Relaxed structures: Pm-3m TiIr3(110) on C2/m Al2O3(100)

3 cells of TiIr3(110) on 4 of Al2O3(100), with [1-10] along [001]; the film is strained by +3.3% and +0.8% in the plane and −0.6% along its normal. The learned potential PET-MAD placed the film on the substrate, for up to three pairs of terminations. DFT then relaxed up to 6 Å on each side of the interface, with the rest of the substrate held and the rest of the film rigid, and the same atoms of each slab alone.

The interface (64 Al, 45 Ir, 96 O and 15 Ti atoms), relaxed in r2SCAN+rVV10:
220
Lattice="0 5.6097 0 -11.6114 0 0 0 0 48" pbc="T T F"
O -10.16 1.139 6.52
O -7.257 1.139 6.52
O -4.354 1.139 6.52
O -1.451 1.139 6.52
O -10.161 4.311 6.545
O -7.258 4.311 6.545
O -4.355 4.311 6.545
O -1.452 4.311 6.545
Al -8.708 5.534 6.779
Al -5.805 5.534 6.779
Al -2.902 5.534 6.779
Al 0 5.534 6.779
Al -10.159 2.719 7.359
Al -7.256 2.719 7.359
Al -4.354 2.719 7.359
Al -1.451 2.719 7.359
O -8.708 2.703 8.374
O -5.805 2.703 8.374
O -2.902 2.703 8.374
O 0.001 2.703 8.374
O -8.708 5.559 8.598
O -5.805 5.559 8.598
O -2.902 5.559 8.598
O 0.001 5.559 8.598
Al -10.159 5.522 9.564
Al -7.256 5.522 9.564
Al -4.354 5.522 9.564
Al -1.451 5.522 9.564
Al -8.708 2.798 10.255
Al -5.805 2.798 10.255
Al -2.902 2.798 10.255
Al 0.001 2.798 10.255
O -10.159 3.965 10.348
O -7.256 3.965 10.348
O -4.354 3.965 10.348
O -1.451 3.965 10.348
O -10.159 1.454 10.453
O -7.256 1.454 10.453
O -4.353 1.454 10.453
O -1.451 1.454 10.453
O -8.709 2.636 12.201
O -5.806 2.636 12.201
O -2.903 2.636 12.201
O 0 2.636 12.201
O -8.709 0.106 12.33
O -5.806 0.106 12.33
O -2.903 0.106 12.33
O 0 0.106 12.33
Al -10.16 1.284 12.371
Al -7.257 1.284 12.371
Al -4.354 1.284 12.371
Al -1.451 1.284 12.371
Al -8.709 4.162 13.139
Al -5.806 4.162 13.139
Al -2.903 4.162 13.139
Al 0 4.162 13.139
O -10.16 4.113 14.121
O -7.257 4.113 14.121
O -4.354 4.113 14.121
O -1.451 4.113 14.121
O -10.16 1.406 14.23
O -7.257 1.406 14.23
O -4.354 1.406 14.23
O -1.451 1.406 14.23
Al -8.709 1.357 15.212
Al -5.806 1.357 15.212
Al -2.903 1.357 15.212
Al 0 1.357 15.212
Al -10.16 4.235 15.98
Al -7.257 4.235 15.98
Al -4.354 4.235 15.98
Al -1.451 4.235 15.98
O -8.709 5.413 16.022
O -5.806 5.413 16.022
O -2.903 5.413 16.022
O 0 5.413 16.022
O -8.709 2.883 16.15
O -5.806 2.883 16.15
O -2.903 2.883 16.15
O 0 2.883 16.15
O -10.16 4.061 17.903
O -7.257 4.061 17.903
O -4.354 4.061 17.903
O -1.451 4.061 17.903
O -10.16 1.531 18.031
O -7.257 1.531 18.031
O -4.354 1.531 18.031
O -1.451 1.531 18.031
Al -8.709 2.709 18.073
Al -5.806 2.709 18.073
Al -2.903 2.709 18.073
Al 0 2.709 18.073
Al -10.16 5.587 18.841
Al -7.257 5.587 18.841
Al -4.354 5.587 18.841
Al -1.451 5.587 18.841
O -8.709 5.538 19.823
O -5.806 5.538 19.823
O -2.903 5.538 19.823
O 0 5.538 19.823
O -8.709 2.831 19.932
O -5.806 2.831 19.932
O -2.903 2.831 19.932
O 0 2.831 19.932
Al -10.16 2.782 20.914
Al -7.257 2.782 20.914
Al -4.354 2.782 20.914
Al -1.451 2.782 20.914
Al -8.709 0.05 21.682
Al -5.806 0.05 21.682
Al -2.903 0.05 21.682
Al 0 0.05 21.682
O -10.16 1.228 21.724
O -7.257 1.228 21.724
O -4.354 1.228 21.724
O -1.451 1.228 21.724
O -10.16 4.308 21.852
O -7.257 4.308 21.852
O -4.354 4.308 21.852
O -1.451 4.308 21.852
O -11.601 5.488 23.599
O -8.705 5.486 23.617
O -5.809 5.486 23.617
O -2.913 5.488 23.599
O -11.599 2.967 23.725
O -2.914 2.967 23.725
O -8.702 2.948 23.773
O -5.812 2.948 23.773
Al -10.155 4.138 23.782
Al -7.257 4.134 23.788
Al -4.359 4.138 23.782
Al -1.451 4.137 23.773
Al -11.594 1.411 24.518
Al -2.92 1.411 24.517
Al -8.699 1.391 24.588
Al -5.814 1.391 24.587
O -10.169 1.344 25.545
O -4.345 1.344 25.544
O -1.451 1.371 25.454
O -7.256 1.303 25.585
O -1.451 4.282 25.619
O -10.16 4.267 25.653
O -7.257 4.261 25.663
O -4.354 4.267 25.652
Al -8.713 4.189 26.628
Al -5.801 4.19 26.628
Al -2.89 4.27 26.625
Al -0.013 4.269 26.626
Al -1.452 1.495 27.272
Al -10.231 1.461 27.416
Al -4.282 1.461 27.414
O -8.671 2.605 27.396
O -5.842 2.606 27.398
O -2.887 2.68 27.361
O -0.016 2.68 27.363
Al -7.256 1.389 27.494
O -8.759 0.082 27.616
O -5.753 0.082 27.616
O -2.821 0.171 27.566
O -0.082 0.171 27.568
Ti -1.445 5.495 29.627
Ir -9.331 2.696 29.683
Ir -5.173 2.695 29.682
Ir -1.447 2.707 29.681
Ti -9.129 5.449 29.66
Ti -5.376 5.45 29.66
Ir -7.252 1.267 30.686
Ir -11.139 1.234 30.827
Ir -3.365 1.233 30.828
Ir -11.131 4.131 30.84
Ir -7.252 4.082 30.773
Ir -3.373 4.131 30.84
Ti -9.135 2.669 32.226
Ti -5.369 2.668 32.226
Ti -1.446 2.669 32.243
Ir -9.169 5.495 32.217
Ir -5.334 5.495 32.216
Ir -1.446 5.487 32.208
Ir -11.116 1.279 33.544
Ir -7.252 1.28 33.541
Ir -3.387 1.279 33.544
Ir -11.114 4.08 33.549
Ir -7.252 4.08 33.545
Ir -3.389 4.08 33.55
Ir -9.187 2.678 34.892
Ir -5.316 2.678 34.892
Ir -1.446 2.678 34.892
Ti -9.187 5.483 34.892
Ti -5.316 5.483 34.892
Ti -1.446 5.483 34.892
Ir -11.122 1.276 36.242
Ir -7.252 1.276 36.242
Ir -3.381 1.276 36.242
Ir -11.122 4.08 36.242
Ir -7.252 4.08 36.242
Ir -3.381 4.08 36.242
Ti -9.186 2.683 37.606
Ti -5.316 2.683 37.606
Ti -1.446 2.683 37.606
Ir -9.185 5.483 37.578
Ir -5.314 5.483 37.578
Ir -1.444 5.483 37.578
Ir -11.12 1.267 38.931
Ir -7.25 1.267 38.931
Ir -3.379 1.267 38.931
Ir -11.124 4.09 38.93
Ir -7.253 4.09 38.93
Ir -3.383 4.09 38.93
Ir -9.184 2.682 40.311
Ir -5.314 2.682 40.311
Ir -1.443 2.682 40.311
Ti -9.182 5.494 40.296
Ti -5.312 5.494 40.296
Ti -1.441 5.494 40.296
Ir -11.121 1.223 41.511
Ir -7.25 1.223 41.511
Ir -3.38 1.223 41.511
Ir -11.118 4.144 41.51
Ir -7.248 4.144 41.51
Ir -3.377 4.144 41.51

The strained slab of Pm-3m TiIr3(110) alone (45 Ir and 15 Ti atoms), relaxed in r2SCAN+rVV10:
60
Lattice="0 5.6097 0 -11.6114 0 0 0 0 25.6" pbc="T T F"
Ir -9.183 2.655 6.908
Ir -5.313 2.654 6.908
Ir -1.442 2.655 6.909
Ti -9.183 5.463 6.908
Ti -5.312 5.461 6.908
Ti -1.442 5.459 6.908
Ir -11.118 1.238 8.001
Ir -7.248 1.238 8.001
Ir -3.377 1.238 8.001
Ir -11.118 4.069 8.001
Ir -7.248 4.069 8.001
Ir -3.377 4.069 8.001
Ti -9.183 2.655 9.446
Ti -5.313 2.656 9.445
Ti -1.442 2.656 9.446
Ir -9.183 5.458 9.396
Ir -5.313 5.458 9.396
Ir -1.442 5.458 9.396
Ir -11.118 1.252 10.759
Ir -7.248 1.252 10.759
Ir -3.378 1.252 10.759
Ir -11.118 4.056 10.758
Ir -7.248 4.056 10.758
Ir -3.378 4.056 10.758
Ir -9.183 2.654 12.102
Ir -5.313 2.654 12.102
Ir -1.442 2.654 12.102
Ti -9.183 5.459 12.102
Ti -5.313 5.459 12.102
Ti -1.442 5.459 12.102
Ir -11.119 1.252 13.451
Ir -7.248 1.252 13.451
Ir -3.378 1.252 13.451
Ir -11.119 4.057 13.451
Ir -7.248 4.057 13.451
Ir -3.378 4.057 13.451
Ti -9.183 2.66 14.815
Ti -5.312 2.66 14.815
Ti -1.442 2.66 14.815
Ir -9.181 5.459 14.787
Ir -5.311 5.459 14.787
Ir -1.44 5.459 14.787
Ir -11.117 1.244 16.14
Ir -7.246 1.244 16.14
Ir -3.376 1.244 16.14
Ir -11.12 4.066 16.139
Ir -7.25 4.066 16.139
Ir -3.379 4.066 16.139
Ir -9.181 2.658 17.52
Ir -5.31 2.658 17.52
Ir -1.44 2.658 17.52
Ti -9.179 5.47 17.505
Ti -5.308 5.47 17.505
Ti -1.438 5.47 17.505
Ir -11.117 1.2 18.72
Ir -7.247 1.2 18.72
Ir -3.377 1.2 18.72
Ir -11.115 4.12 18.719
Ir -7.244 4.12 18.719
Ir -3.374 4.12 18.719

The interface (64 Al, 45 Ir, 96 O and 15 Ti atoms), relaxed in r2SCAN+rVV10:
220
Lattice="0 5.6097 0 -11.6114 0 0 0 0 50.4" pbc="T T F"
O -10.16 1.139 7.693
O -7.257 1.139 7.693
O -4.354 1.139 7.693
O -1.451 1.139 7.693
O -10.161 4.311 7.718
O -7.258 4.311 7.718
O -4.355 4.311 7.718
O -1.452 4.311 7.718
Al -8.708 5.534 7.952
Al -5.805 5.534 7.952
Al -2.902 5.534 7.952
Al 0 5.534 7.952
Al -10.159 2.719 8.531
Al -7.256 2.719 8.531
Al -4.354 2.719 8.531
Al -1.451 2.719 8.531
O -8.708 2.703 9.547
O -5.805 2.703 9.547
O -2.902 2.703 9.547
O 0.001 2.703 9.547
O -8.708 5.559 9.77
O -5.805 5.559 9.77
O -2.902 5.559 9.77
O 0.001 5.559 9.77
Al -10.159 5.522 10.737
Al -7.256 5.522 10.737
Al -4.354 5.522 10.737
Al -1.451 5.522 10.737
Al -8.708 2.798 11.428
Al -5.805 2.798 11.428
Al -2.902 2.798 11.428
Al 0.001 2.798 11.428
O -10.159 3.965 11.521
O -7.256 3.965 11.521
O -4.354 3.965 11.521
O -1.451 3.965 11.521
O -10.159 1.454 11.626
O -7.256 1.454 11.626
O -4.353 1.454 11.626
O -1.451 1.454 11.626
O -8.709 2.636 13.374
O -5.806 2.636 13.374
O -2.903 2.636 13.374
O 0 2.636 13.374
O -8.709 0.106 13.502
O -5.806 0.106 13.502
O -2.903 0.106 13.502
O 0 0.106 13.502
Al -10.16 1.284 13.544
Al -7.257 1.284 13.544
Al -4.354 1.284 13.544
Al -1.451 1.284 13.544
Al -8.709 4.162 14.312
Al -5.806 4.162 14.312
Al -2.903 4.162 14.312
Al 0 4.162 14.312
O -10.16 4.113 15.294
O -7.257 4.113 15.294
O -4.354 4.113 15.294
O -1.451 4.113 15.294
O -10.16 1.406 15.403
O -7.257 1.406 15.403
O -4.354 1.406 15.403
O -1.451 1.406 15.403
Al -8.709 1.357 16.385
Al -5.806 1.357 16.385
Al -2.903 1.357 16.385
Al 0 1.357 16.385
Al -10.16 4.235 17.153
Al -7.257 4.235 17.153
Al -4.354 4.235 17.153
Al -1.451 4.235 17.153
O -8.709 5.413 17.195
O -5.806 5.413 17.195
O -2.903 5.413 17.195
O 0 5.413 17.195
O -8.709 2.883 17.323
O -5.806 2.883 17.323
O -2.903 2.883 17.323
O 0 2.883 17.323
O -10.16 4.061 19.076
O -7.257 4.061 19.076
O -4.354 4.061 19.076
O -1.451 4.061 19.076
O -10.16 1.531 19.204
O -7.257 1.531 19.204
O -4.354 1.531 19.204
O -1.451 1.531 19.204
Al -8.709 2.709 19.246
Al -5.806 2.709 19.246
Al -2.903 2.709 19.246
Al 0 2.709 19.246
Al -10.16 5.587 20.014
Al -7.257 5.587 20.014
Al -4.354 5.587 20.014
Al -1.451 5.587 20.014
O -8.709 5.538 20.996
O -5.806 5.538 20.996
O -2.903 5.538 20.996
O 0 5.538 20.996
O -8.709 2.831 21.105
O -5.806 2.831 21.105
O -2.903 2.831 21.105
O 0 2.831 21.105
Al -10.16 2.782 22.086
Al -7.257 2.782 22.086
Al -4.354 2.782 22.086
Al -1.451 2.782 22.086
Al -8.709 0.05 22.855
Al -5.806 0.05 22.855
Al -2.903 0.05 22.855
Al 0 0.05 22.855
O -10.16 1.228 22.896
O -7.257 1.228 22.896
O -4.354 1.228 22.896
O -1.451 1.228 22.896
O -10.16 4.308 23.024
O -7.257 4.308 23.024
O -4.354 4.308 23.024
O -1.451 4.308 23.024
O -8.708 5.483 24.787
O -5.801 5.484 24.78
O -2.902 5.487 24.794
O -0.007 5.483 24.78
O -8.708 2.954 24.904
O -5.803 2.952 24.889
O -2.902 2.955 24.918
O -0.005 2.951 24.887
Al -4.36 4.129 24.949
Al -10.162 4.127 24.956
Al -7.257 4.128 24.956
Al -1.446 4.13 24.95
Al -8.708 1.404 25.723
Al -5.801 1.405 25.709
Al -2.901 1.405 25.739
Al -0.009 1.405 25.708
O -10.175 1.371 26.679
O -7.244 1.372 26.689
O -4.363 1.375 26.712
O -1.443 1.375 26.719
O -10.173 4.232 26.816
O -7.247 4.232 26.818
O -4.371 4.233 26.814
O -1.433 4.233 26.819
Al -11.604 4.21 27.826
Al -8.711 4.21 27.799
Al -5.812 4.21 27.818
Al -2.903 4.208 27.76
Al -10.126 1.398 28.536
O -2.908 0.145 28.614
O -8.715 0.151 28.619
Al -7.301 1.398 28.555
Al -4.366 1.398 28.586
Al -1.435 1.398 28.604
O -8.714 2.645 28.585
O -2.908 2.651 28.593
O -5.795 0.143 28.696
O -0.001 0.143 28.705
O -5.796 2.655 28.671
O 0 2.655 28.679
Ir -2.836 0.04 30.833
Ir -2.837 2.748 30.829
Ir -10.577 2.828 30.814
Ir -6.694 2.813 30.823
Ir -10.576 5.572 30.814
Ir -6.695 5.585 30.823
Ti -8.629 1.397 32.08
Ti -4.747 1.396 32.094
Ti -0.924 1.396 32.092
Ir -8.641 4.202 32.061
Ir -4.762 4.201 32.081
Ir -0.897 4.202 32.071
Ir -10.566 0.01 33.414
Ir -6.71 0.007 33.419
Ir -10.566 2.781 33.414
Ir -6.709 2.784 33.419
Ir -2.83 2.802 33.418
Ir -2.83 5.598 33.42
Ir -8.639 1.395 34.766
Ir -4.774 1.395 34.774
Ir -0.888 1.395 34.772
Ti -8.639 4.2 34.767
Ti -4.771 4.2 34.761
Ti -0.891 4.2 34.76
Ir -10.573 2.798 36.118
Ir -6.702 2.798 36.118
Ir -2.832 2.798 36.118
Ir -10.573 5.603 36.118
Ir -6.702 5.603 36.118
Ir -2.832 5.603 36.118
Ti -8.637 1.395 37.467
Ti -4.767 1.395 37.467
Ti -0.897 1.395 37.467
Ir -8.637 4.2 37.467
Ir -4.767 4.2 37.467
Ir -0.897 4.2 37.467
Ir -10.572 2.798 38.823
Ir -6.702 2.798 38.823
Ir -2.831 2.798 38.823
Ir -10.572 5.601 38.824
Ir -6.701 5.601 38.824
Ir -2.831 5.601 38.824
Ti -8.64 4.202 40.135
Ti -4.769 4.202 40.135
Ti -0.899 4.202 40.135
Ir -8.637 1.394 40.158
Ir -4.766 1.394 40.158
Ir -0.896 1.394 40.158
Ir -10.57 2.787 41.574
Ir -6.7 2.787 41.574
Ir -2.83 2.787 41.574
Ir -10.571 5.608 41.573
Ir -6.701 5.608 41.573
Ir -2.83 5.608 41.573
Ti -8.634 1.397 42.646
Ti -4.764 1.397 42.646
Ti -0.893 1.397 42.646
Ir -8.634 4.195 42.688
Ir -4.764 4.195 42.688
Ir -0.894 4.195 42.688

The strained slab of Pm-3m TiIr3(110) alone (45 Ir and 15 Ti atoms), relaxed in r2SCAN+rVV10:
60
Lattice="0 5.6097 0 -11.6114 0 0 0 0 25.6" pbc="T T F"
Ir -10.576 0.065 6.886
Ir -6.705 0.065 6.885
Ir -2.835 0.065 6.885
Ir -10.576 2.708 6.885
Ir -6.705 2.708 6.885
Ir -2.835 2.708 6.885
Ti -8.641 1.389 8.13
Ti -4.77 1.388 8.13
Ti -0.9 1.388 8.13
Ir -8.641 4.192 8.082
Ir -4.77 4.192 8.082
Ir -0.9 4.192 8.082
Ir -10.576 2.789 9.461
Ir -6.705 2.789 9.461
Ir -2.835 2.789 9.461
Ir -10.576 5.595 9.461
Ir -6.706 5.595 9.461
Ir -2.835 5.595 9.461
Ir -8.641 1.387 10.816
Ir -4.77 1.387 10.816
Ir -0.9 1.387 10.816
Ti -8.641 4.192 10.818
Ti -4.77 4.192 10.818
Ti -0.9 4.192 10.818
Ir -10.576 2.789 12.15
Ir -6.705 2.789 12.15
Ir -2.835 2.789 12.15
Ir -10.576 5.594 12.15
Ir -6.705 5.594 12.15
Ir -2.835 5.594 12.15
Ti -8.641 1.387 13.5
Ti -4.77 1.387 13.5
Ti -0.9 1.387 13.5
Ir -8.641 4.192 13.5
Ir -4.77 4.192 13.5
Ir -0.9 4.192 13.5
Ir -10.575 2.789 14.856
Ir -6.705 2.789 14.856
Ir -2.834 2.789 14.856
Ir -10.575 5.593 14.857
Ir -6.705 5.593 14.857
Ir -2.834 5.593 14.857
Ir -8.64 1.386 16.191
Ir -4.77 1.386 16.191
Ir -0.899 1.386 16.191
Ti -8.643 4.194 16.167
Ti -4.772 4.194 16.167
Ti -0.902 4.194 16.167
Ir -10.574 2.778 17.607
Ir -6.703 2.778 17.607
Ir -2.833 2.778 17.607
Ir -10.575 5.599 17.605
Ir -6.704 5.599 17.605
Ir -2.834 5.599 17.605
Ti -8.637 1.389 18.678
Ti -4.767 1.389 18.678
Ti -0.896 1.389 18.678
Ir -8.638 4.186 18.72
Ir -4.767 4.186 18.72
Ir -0.897 4.186 18.72
